Relaxed structures from a DFT study of F on O's site in amorphous In-Ga-Zn oxide (In:Ga:Zn = 2:3:1)

They can include metastable forms and reference structures, such as a clean host or a free molecule. Learned potentials proposed many of the starting structures, and made any amorphous part.

A periodic cell (FGa36In24O101Zn12, charge +1), relaxed in r2SCAN:
174
Lattice="13.0269 0 0 0 13.0269 0 0 0 13.0269" pbc="T T T"
O 0.803 0.541 0.038
O 6.495 6.321 0.121
Ga 9.549 8.768 0.227
Ga 3.889 9.765 0.225
O 11.255 9.624 0.386
Ga 9.928 0.069 0.51
O 3.204 8.044 0.568
O 5.553 10.691 0.609
O 3.293 0.248 0.813
Ga 1.947 11.987 0.867
O 8.457 12.094 0.933
In 4.304 3.996 1.09
Ga 4.878 12.4 1.142
O 5.969 2.628 1.17
In 9.995 3.401 1.239
O 0.577 6.367 1.346
Zn 6.808 9.253 1.283
O 12.052 2.897 1.447
O 2.429 3.136 1.367
Ga 12.627 4.76 1.418
In 12.72 0.91 1.847
O 3.35 10.938 1.839
Ga 6.596 6.259 1.955
O 9.387 8.191 1.96
O 0.441 11.772 1.956
In 12.379 9.991 2.137
O 10.756 0.344 2.172
O 10.838 5.147 2.188
Zn 3.843 7.387 2.234
O 5.869 7.936 2.399
O 6.119 0.002 2.474
O 8.181 5.58 2.524
O 8.514 2.503 2.634
O 5.329 5.042 2.637
Ga 7.646 11.917 2.587
Ga 6.641 1.826 2.651
Ga 9.761 6.562 2.848
Ga 1.735 3.045 3.044
O 2.874 5.924 3.025
O 0.899 8.957 2.977
O 7.483 10.107 3.045
O 0.497 4.396 3.205
O 1.061 1.341 3.339
In 1.024 6.855 3.367
O 10.789 10.255 3.475
In 2.584 10.227 3.594
Ga 9.137 9.354 3.703
In 9.768 1.228 3.896
O 3.588 8.423 3.873
Ga 4.074 4.987 4.033
O 12.099 6.606 4.005
Zn 5.553 9.206 4.018
O 8.43 12.688 4.023
In 7.936 4.095 4.072
O 6.171 2.77 4.159
O 3.182 3.349 4.233
In 11.775 4.513 4.312
O 9.508 7.645 4.388
O 11.251 2.434 4.646
O 4.603 10.821 4.569
O 9.787 4.845 4.88
O 1.36 11.126 4.954
In 1.088 0.158 5.081
Zn 11.448 11.045 5.053
O 3.255 0.443 5.22
Zn 11.432 7.874 5.173
O 7.163 5.497 5.333
O 8.532 2.341 5.471
O 8.838 10.138 5.535
O 4.31 5.871 5.632
O 1.566 7.196 5.569
Ga 3.415 7.679 5.585
Ga 4.604 12.302 5.585
Ga 3.127 2.214 5.691
O 12.227 12.625 5.763
O 6.172 0.157 5.934
O 5.316 8.271 5.887
Zn 9.005 6.322 5.994
In 7.894 12.008 5.997
O 12.045 9.501 6.103
F 9.808 12.957 6.133
O 1.339 1.989 6.173
In 6.574 2.194 6.165
Ga 6.214 6.653 6.327
In 10.195 3.182 6.395
O 12.147 4.37 6.589
In 1.04 9.899 6.648
O 2.994 9.188 6.691
O 4.509 2.672 6.842
O 10.685 7.161 6.825
O 1.976 4.53 6.959
O 7.754 7.495 7.016
Ga 8.025 9.248 6.983
Ga 0.558 3.341 7.141
Ga 4.773 9.695 7.131
O 6.572 10.421 7.115
Ga 11.309 0.138 7.243
Ga 1.452 6.288 7.169
O 4.29 11.603 7.373
In 4.024 4.809 7.585
O 9.422 4.658 7.72
O 11.078 1.829 7.769
O 1.182 11.696 7.819
O 5.859 5.762 7.925
O 3.077 6.708 7.997
In 11.083 8.869 7.977
O 7.074 2.751 8.143
O 8.06 12.566 8.123
In 11.255 5.718 8.208
O 0.181 6.699 8.391
O 9.189 9.621 8.383
Ga 2.879 12.119 8.466
O 2.861 0.961 8.624
Zn 6.119 11.851 8.564
O 11.238 11.863 8.56
Ga 4.493 1.917 8.667
O 13.005 9.434 8.66
O 0.419 2.906 8.908
Ga 8.195 4.019 8.914
O 4.861 8.908 8.855
O 5.576 0.602 9.213
Ga 12.955 11.461 9.206
O 4.105 3.584 9.281
Zn 11.16 2.608 9.538
Ga 3.605 7.681 9.451
In 9.226 11.434 9.514
In 7.589 1.14 9.56
Ga 1.45 1.576 9.636
Ga 6.379 6.388 9.565
O 10.78 7.415 9.59
Ga 0.391 7.915 9.785
O 9.198 2.68 9.876
O 11.48 4.667 9.982
O 3.088 11.275 10.008
O 0.38 0.119 10.062
O 7.626 5.205 10.199
O 7.202 7.939 10.151
O 6.752 10.886 10.216
Zn 9.13 8.317 10.277
O 2.144 8.463 10.292
O 4.653 6.406 10.383
Ga 5.94 9.283 10.373
O 1.658 5.428 10.931
O 10.107 10.055 10.859
Ga 1.963 10.254 10.918
O 0.089 10.678 10.932
O 8.558 12.812 10.939
In 0.179 3.894 11.04
In 3.429 4.347 11.057
O 1.863 2.535 11.168
O 11.907 2.181 11.257
O 7.051 2.375 11.283
In 11.242 6.282 11.453
O 12.943 7.578 11.512
Ga 12.583 0.57 11.69
Ga 8.796 2.795 11.692
O 4.769 8.92 11.727
Ga 11.514 10.595 11.876
Zn 8.047 5.852 12.125
O 9.523 7.279 12.108
In 7.27 11.595 12.193
O 4.262 2.806 12.258
Zn 4.832 7.029 12.369
O 11.276 12.409 12.376
Ga 5.82 1.854 12.493
O 9.182 4.357 12.564
O 12.272 4.902 12.617
O 2.305 10.596 12.648
O 5.829 0.054 12.654
In 1.631 6.703 12.651
O 3.614 5.513 12.848
O 7.963 9.592 12.826
Zn 2.506 1.785 12.911
O 9.491 1.751 13.022

A periodic cell (FGa36In24O101Zn12, charge +1), relaxed in HSE06:
174
Lattice="13.0269 0 0 0 13.0269 0 0 0 13.0269" pbc="T T T"
O 0.797 0.553 0.057
O 6.507 6.344 0.134
Ga 9.545 8.769 0.222
Ga 3.868 9.746 0.235
O 11.251 9.629 0.372
Ga 9.943 0.081 0.517
O 3.196 8.013 0.559
O 5.519 10.687 0.626
O 3.3 0.198 0.81
Ga 1.949 11.947 0.887
O 8.467 12.112 0.917
In 4.312 3.978 1.081
Ga 4.908 12.407 1.115
O 5.971 2.625 1.16
In 9.989 3.404 1.234
O 0.58 6.345 1.346
Zn 6.804 9.28 1.291
O 12.03 2.897 1.436
O 2.464 3.106 1.39
Ga 12.6 4.761 1.421
In 12.718 0.919 1.848
O 9.396 8.19 1.95
O 3.296 10.876 1.851
O 0.418 11.764 1.936
Ga 6.579 6.265 1.964
In 12.37 9.989 2.119
O 10.761 0.361 2.177
O 10.82 5.151 2.196
Zn 3.833 7.385 2.241
O 6.139 0.016 2.45
O 5.861 7.946 2.409
O 8.156 5.591 2.549
Ga 6.649 1.841 2.647
O 8.517 2.522 2.635
O 5.294 5.056 2.624
Ga 7.668 11.935 2.576
Ga 9.738 6.565 2.834
Ga 1.735 3.04 3.048
O 2.852 5.932 3.04
O 0.862 8.948 2.984
O 7.522 10.13 3.017
O 0.475 4.365 3.19
O 1.051 1.338 3.339
In 1.016 6.855 3.364
O 10.809 10.256 3.479
In 2.553 10.204 3.61
Ga 9.151 9.37 3.7
In 9.761 1.25 3.888
O 3.564 8.417 3.887
Ga 4.053 4.992 4.034
O 12.131 6.575 4.036
Zn 5.512 9.194 4.028
O 8.429 12.716 4.018
In 7.943 4.102 4.091
O 6.191 2.774 4.163
O 3.174 3.351 4.242
In 11.775 4.509 4.321
O 9.536 7.656 4.37
O 11.232 2.444 4.647
O 4.586 10.82 4.572
O 9.79 4.842 4.891
Zn 11.518 11.042 5.043
O 1.352 11.131 4.961
In 1.104 0.167 5.079
O 3.259 0.448 5.23
Zn 11.447 7.863 5.171
O 7.17 5.521 5.323
O 8.533 2.349 5.475
O 8.793 10.139 5.518
O 4.308 5.862 5.633
O 1.575 7.169 5.576
Ga 3.405 7.669 5.598
Ga 4.599 12.295 5.59
Ga 3.134 2.218 5.698
O 12.254 12.64 5.768
O 6.173 0.15 5.918
O 5.298 8.265 5.899
Zn 9.008 6.347 5.976
In 7.893 12.011 5.984
O 12.068 9.495 6.106
F 9.824 12.916 6.127
O 1.35 1.992 6.173
In 6.58 2.178 6.163
Ga 6.215 6.657 6.327
In 10.191 3.189 6.395
O 12.156 4.361 6.592
O 2.98 9.187 6.693
In 1.045 9.917 6.667
O 4.517 2.672 6.846
O 10.695 7.157 6.828
O 1.985 4.523 6.99
O 7.753 7.511 7
Ga 8.015 9.262 6.983
Ga 0.566 3.338 7.147
Ga 4.761 9.694 7.139
O 6.557 10.421 7.118
Ga 11.315 0.151 7.229
Ga 1.457 6.28 7.175
O 4.277 11.602 7.375
In 4.029 4.816 7.594
O 9.447 4.648 7.738
O 11.059 1.833 7.759
O 1.19 11.689 7.842
O 5.855 5.772 7.922
O 3.08 6.705 8
In 11.087 8.857 7.966
O 7.105 2.749 8.127
O 8.061 12.561 8.108
In 11.265 5.718 8.205
O 0.187 6.701 8.391
O 9.211 9.64 8.355
Ga 2.885 12.128 8.482
O 2.859 0.966 8.645
Zn 6.129 11.845 8.573
O 11.251 11.896 8.562
Ga 4.486 1.922 8.666
O 12.989 9.437 8.656
O 0.412 2.891 8.907
Ga 8.207 4.018 8.919
O 4.849 8.921 8.864
O 5.588 0.617 9.184
Ga 12.953 11.471 9.213
O 4.106 3.59 9.285
Ga 3.606 7.684 9.446
In 7.593 1.143 9.541
Zn 11.158 2.617 9.532
In 9.253 11.45 9.481
Ga 1.443 1.578 9.65
Ga 6.379 6.393 9.562
O 10.789 7.424 9.582
Ga 0.394 7.927 9.775
O 9.196 2.682 9.887
O 11.496 4.686 9.982
O 3.078 11.297 10.026
O 0.389 0.117 10.083
O 7.201 7.948 10.135
O 7.621 5.207 10.189
O 6.729 10.884 10.233
Zn 9.136 8.331 10.272
O 2.143 8.481 10.26
O 4.659 6.42 10.374
Ga 5.93 9.279 10.385
O 10.104 10.08 10.843
Ga 1.961 10.257 10.916
O 0.082 10.672 10.925
O 8.556 12.807 10.896
O 1.654 5.399 10.972
In 0.161 3.892 11.059
In 3.408 4.306 11.067
O 11.918 2.179 11.245
O 1.85 2.537 11.178
O 7.051 2.357 11.273
In 11.264 6.306 11.439
O 12.969 7.567 11.502
Ga 12.592 0.577 11.701
Ga 8.785 2.785 11.697
O 4.771 8.912 11.744
Ga 11.506 10.607 11.869
Zn 8.051 5.856 12.124
O 9.539 7.284 12.097
In 7.3 11.601 12.171
O 4.257 2.773 12.257
Zn 4.836 7.012 12.36
O 11.281 12.418 12.378
Ga 5.825 1.847 12.485
O 5.856 0.047 12.641
O 9.139 4.338 12.588
O 12.243 4.91 12.619
O 2.295 10.577 12.645
In 1.634 6.681 12.663
O 3.634 5.479 12.834
O 7.97 9.61 12.829
Zn 2.507 1.759 12.929
O 9.497 1.752 13.02

A periodic cell (FGa36In24O101Zn12, charge -1), relaxed in r2SCAN:
174
Lattice="13.0269 0 0 0 13.0269 0 0 0 13.0269" pbc="T T T"
O 9.424 1.756 0.012
Ga 9.512 8.916 0.032
O 0.848 0.588 0.057
O 6.41 6.235 0.094
Ga 3.738 9.785 0.222
O 11.305 9.633 0.431
Ga 9.942 0.073 0.469
O 3.041 8.043 0.54
O 5.389 10.72 0.683
O 3.332 0.187 0.875
Ga 1.937 11.928 0.902
O 8.519 12.049 0.925
In 4.363 4.029 1.082
Ga 4.988 12.48 1.083
O 6.054 2.655 1.189
In 9.987 3.405 1.241
O 0.547 6.415 1.338
Zn 6.705 9.324 1.283
O 12.047 2.956 1.406
O 2.502 3.15 1.37
Ga 12.582 4.825 1.399
In 12.744 0.961 1.821
O 9.303 8.298 1.803
Ga 6.525 6.325 1.919
O 3.088 10.74 1.881
O 0.408 11.834 2.008
O 10.783 0.415 2.099
O 10.794 5.206 2.174
Zn 3.735 7.471 2.203
In 12.355 10.026 2.17
O 8.164 5.66 2.367
O 5.766 7.966 2.373
O 6.244 0.048 2.475
Ga 9.72 6.699 2.621
Ga 7.738 11.919 2.602
Ga 6.777 1.851 2.657
O 8.604 2.543 2.735
O 5.407 4.997 2.688
O 2.897 5.891 2.935
Ga 1.751 3.164 3.023
O 7.42 10.13 3.025
O 0.779 8.96 3.145
O 0.46 4.46 3.194
O 1.091 1.455 3.27
In 1.03 6.832 3.373
O 10.736 10.214 3.486
Ga 9.061 9.387 3.707
In 2.469 10.208 3.744
In 9.979 1.156 3.921
In 7.84 4.288 3.938
O 3.507 8.389 3.908
Ga 4.08 5.04 4.027
O 12.091 6.637 4.004
Zn 5.451 9.221 4.038
O 8.673 12.565 4.024
O 6.361 2.772 4.231
O 3.185 3.397 4.251
In 11.692 4.625 4.327
O 9.514 7.646 4.251
O 11.258 2.601 4.617
O 4.496 10.825 4.579
In 1.022 0.233 4.94
O 9.629 4.754 4.952
Zn 11.424 11.091 5.032
O 11.867 13.004 5.02
O 3.257 0.468 5.137
O 7.114 5.803 5.096
Zn 11.476 8.005 5.078
O 1.291 11.238 5.102
O 1.583 6.999 5.523
O 8.655 10.086 5.518
O 4.313 5.864 5.641
Ga 4.569 12.305 5.609
Ga 3.128 2.209 5.677
Ga 3.339 7.678 5.65
O 6.203 0.083 5.849
O 8.743 1.665 5.762
Zn 8.977 6.454 5.858
O 5.227 8.304 5.931
In 8.078 12.134 6.03
O 12.032 9.575 6.076
O 1.32 1.975 6.156
In 6.694 2.07 6.184
Ga 6.193 6.726 6.332
In 10.123 3.141 6.382
O 12.132 4.387 6.601
F 10.206 11.962 6.64
O 10.688 7.141 6.699
O 2.864 9.232 6.654
O 4.535 2.645 6.818
Ga 11.586 0.226 6.87
In 0.973 10.2 6.926
O 1.965 4.48 7.046
O 7.753 7.53 7.039
Ga 0.522 3.321 7.135
Ga 7.948 9.312 7.072
Ga 1.401 6.244 7.181
Ga 4.661 9.733 7.165
O 6.477 10.414 7.198
O 4.216 11.623 7.368
O 12.877 12.151 7.467
In 4.03 4.803 7.566
O 11.117 1.753 7.667
O 9.406 4.616 7.717
O 5.878 5.752 7.89
O 3.064 6.721 7.926
In 10.969 8.843 7.874
O 7.08 2.758 8.13
O 8.147 12.575 8.134
In 11.215 5.73 8.164
O 0.155 6.714 8.402
O 9.164 9.691 8.458
Ga 4.544 1.934 8.642
Zn 6.301 11.796 8.597
O 2.919 0.94 8.722
O 12.788 9.426 8.655
O 1.683 11.079 8.82
O 0.383 2.855 8.904
Ga 8.19 4.024 8.933
O 4.745 8.921 8.877
Ga 3.252 12.12 8.868
O 5.621 0.582 9.128
O 4.131 3.589 9.28
Ga 12.814 11.578 9.275
Ga 3.522 7.656 9.432
In 7.646 1.104 9.539
Zn 11.22 2.546 9.465
Ga 6.342 6.41 9.548
O 10.622 7.379 9.511
In 9.777 11.638 9.507
Ga 1.48 1.591 9.663
O 9.245 2.67 9.837
Ga 0.346 8.021 9.757
O 11.472 4.657 9.938
O 7.085 7.983 10.135
O 0.445 0.155 10.161
O 7.592 5.22 10.189
Zn 9.02 8.394 10.207
O 4.595 6.383 10.337
O 2.112 8.521 10.257
O 6.668 10.887 10.27
Ga 5.794 9.337 10.412
O 3.69 11.34 10.419
Ga 2.087 10.435 10.713
O 1.645 5.439 10.926
O 0.089 10.672 10.942
O 8.629 12.805 10.907
In 0.142 3.923 11.045
In 3.406 4.325 11.064
O 7.094 2.402 11.23
O 1.868 2.586 11.191
O 9.972 9.958 11.205
O 11.876 2.193 11.261
In 11.155 6.304 11.372
O 12.861 7.582 11.449
Ga 12.596 0.597 11.729
Ga 8.854 2.798 11.652
O 4.731 8.879 11.82
Ga 11.575 10.567 11.9
Zn 8.023 5.864 12.133
O 9.445 7.277 12.078
In 7.368 11.583 12.114
O 4.306 2.78 12.272
Zn 4.776 7.009 12.338
O 11.314 12.419 12.402
Ga 5.908 1.9 12.49
O 9.188 4.36 12.545
O 12.237 4.976 12.591
In 1.54 6.764 12.599
O 2.217 10.646 12.558
O 5.97 0.098 12.656
O 3.607 5.493 12.836
O 7.804 9.602 12.807
Zn 2.556 1.764 12.952

A periodic cell (FGa36In24O101Zn12, charge -1), relaxed in HSE06:
174
Lattice="13.0269 0 0 0 13.0269 0 0 0 13.0269" pbc="T T T"
O 9.447 1.756 0.002
Ga 9.517 8.915 0.027
O 0.839 0.599 0.067
O 6.442 6.29 0.11
Ga 3.717 9.758 0.224
O 11.31 9.644 0.421
Ga 9.968 0.088 0.488
O 3.046 7.998 0.523
O 5.336 10.683 0.745
O 3.333 0.137 0.887
Ga 1.93 11.894 0.91
O 8.537 12.075 0.914
In 4.378 3.987 1.076
Ga 5 12.457 1.08
O 6.055 2.633 1.172
In 9.987 3.405 1.231
O 0.545 6.401 1.343
Zn 6.703 9.338 1.293
O 12.034 2.957 1.399
O 2.53 3.124 1.389
Ga 12.56 4.827 1.404
In 12.748 0.967 1.825
O 9.329 8.288 1.791
Ga 6.512 6.323 1.933
O 3.013 10.67 1.885
O 0.382 11.828 1.979
O 10.793 0.437 2.116
O 10.78 5.205 2.18
Zn 3.728 7.467 2.212
In 12.347 10.026 2.159
O 8.142 5.666 2.406
O 5.761 7.968 2.395
O 6.262 0.052 2.458
Ga 9.704 6.695 2.621
Ga 7.763 11.935 2.59
Ga 6.781 1.857 2.652
O 8.606 2.554 2.72
O 5.365 5.005 2.67
Ga 1.75 3.159 3.025
O 2.868 5.909 2.962
O 7.47 10.15 3
O 0.447 4.437 3.181
O 0.742 8.954 3.156
O 1.086 1.451 3.272
In 1.016 6.835 3.377
O 10.749 10.228 3.485
Ga 9.079 9.4 3.703
In 2.441 10.193 3.759
In 9.964 1.185 3.921
O 3.48 8.389 3.921
In 7.866 4.279 3.961
Ga 4.058 5.045 4.027
O 12.108 6.611 4.033
Zn 5.406 9.208 4.048
O 8.666 12.598 4.026
O 6.379 2.776 4.224
O 9.53 7.66 4.241
O 3.175 3.4 4.257
In 11.699 4.614 4.332
O 11.247 2.606 4.624
O 4.482 10.833 4.566
In 1.036 0.243 4.944
O 9.643 4.762 4.959
Zn 11.458 11.099 5.03
O 11.907 13.013 5.032
O 3.261 0.477 5.149
O 7.117 5.774 5.118
Zn 11.482 7.994 5.086
O 1.299 11.249 5.111
O 1.582 6.994 5.535
O 8.634 10.095 5.51
O 4.308 5.86 5.64
Ga 4.566 12.303 5.606
O 8.733 1.731 5.735
Ga 3.133 2.217 5.682
Ga 3.329 7.676 5.662
O 6.202 0.086 5.835
Zn 8.98 6.468 5.85
O 5.212 8.298 5.938
In 8.06 12.12 6.013
O 12.043 9.575 6.079
O 1.329 1.981 6.158
In 6.694 2.068 6.178
Ga 6.189 6.723 6.326
In 10.131 3.151 6.388
O 12.144 4.385 6.605
F 10.197 11.996 6.597
O 10.691 7.149 6.713
O 2.857 9.236 6.658
O 4.535 2.651 6.824
Ga 11.589 0.233 6.867
In 0.971 10.208 6.929
O 7.745 7.543 7.012
Ga 0.533 3.324 7.14
O 1.976 4.482 7.065
Ga 7.945 9.318 7.066
Ga 1.41 6.241 7.188
Ga 4.654 9.733 7.173
O 6.469 10.411 7.198
O 4.21 11.623 7.363
O 12.857 12.144 7.475
In 4.034 4.812 7.576
O 11.102 1.752 7.664
O 9.439 4.61 7.737
O 5.869 5.767 7.89
O 3.068 6.722 7.932
In 10.98 8.848 7.872
O 7.11 2.765 8.108
O 8.143 12.58 8.103
In 11.231 5.737 8.164
O 0.168 6.707 8.409
O 9.177 9.693 8.436
Ga 4.53 1.938 8.643
O 12.792 9.421 8.647
Zn 6.313 11.794 8.606
O 2.913 0.947 8.733
O 1.673 11.086 8.806
O 0.38 2.85 8.899
Ga 8.204 4.028 8.932
O 4.744 8.937 8.885
Ga 3.237 12.126 8.854
O 5.631 0.602 9.099
O 4.126 3.595 9.286
Ga 12.812 11.583 9.275
Ga 3.53 7.666 9.43
In 7.649 1.115 9.506
Zn 11.216 2.558 9.463
Ga 6.341 6.413 9.548
O 10.643 7.389 9.507
In 9.793 11.653 9.473
Ga 1.467 1.594 9.669
Ga 0.356 8.027 9.748
O 9.238 2.677 9.851
O 11.491 4.679 9.942
O 7.092 7.986 10.122
O 0.439 0.156 10.164
O 7.586 5.218 10.18
Zn 9.034 8.404 10.199
O 2.115 8.535 10.232
O 4.602 6.401 10.331
O 6.65 10.887 10.286
Ga 5.798 9.329 10.423
O 3.659 11.37 10.413
Ga 2.082 10.44 10.706
O 0.08 10.673 10.933
O 8.628 12.805 10.851
O 1.648 5.412 10.986
In 0.129 3.924 11.066
In 3.393 4.281 11.082
O 7.086 2.363 11.227
O 1.853 2.585 11.194
O 9.966 9.969 11.207
O 11.892 2.197 11.25
In 11.179 6.328 11.36
O 12.887 7.576 11.441
Ga 12.601 0.605 11.732
Ga 8.829 2.786 11.66
O 4.733 8.875 11.825
Ga 11.565 10.584 11.893
Zn 8.033 5.873 12.133
O 9.467 7.281 12.065
In 7.424 11.591 12.088
O 4.294 2.718 12.269
Zn 4.787 6.991 12.33
O 11.318 12.432 12.404
Ga 5.9 1.855 12.48
O 9.138 4.337 12.571
O 12.21 4.985 12.595
In 1.528 6.755 12.613
O 2.213 10.63 12.55
O 5.987 0.056 12.657
O 3.666 5.439 12.824
O 7.818 9.63 12.822
Zn 2.558 1.733 12.969
